Relaxed surfaces of Ga3Mn2 (I4/mmm)

Miller indices refer to the conventional cell with roughly a = 2.8 Å, c = 18.5 Å. A slab's termination, or an adsorbate's site, needn't be the most stable one. Unless it was free, the lattice is the bulk crystal's, which may come from another functional.

A (001) slab (6 Ga and 4 Mn atoms, net moment 0.1 μB), relaxed in r2SCAN with the first 4 atoms held:
10
Lattice="2.7862 0 0 0 2.7862 0 0 0 30.8353" pbc="T T F"
Mn 0 0 12.529
Ga 1.393 1.393 14.331
Ga 0 0 16.504
Mn 1.393 1.393 18.306
Ga 1.393 1.393 7.095
Mn 0 0 8.903
Ga 1.393 1.393 10.71
Ga 0 0 20.125
Mn 1.393 1.393 21.932
Ga 0 0 23.74
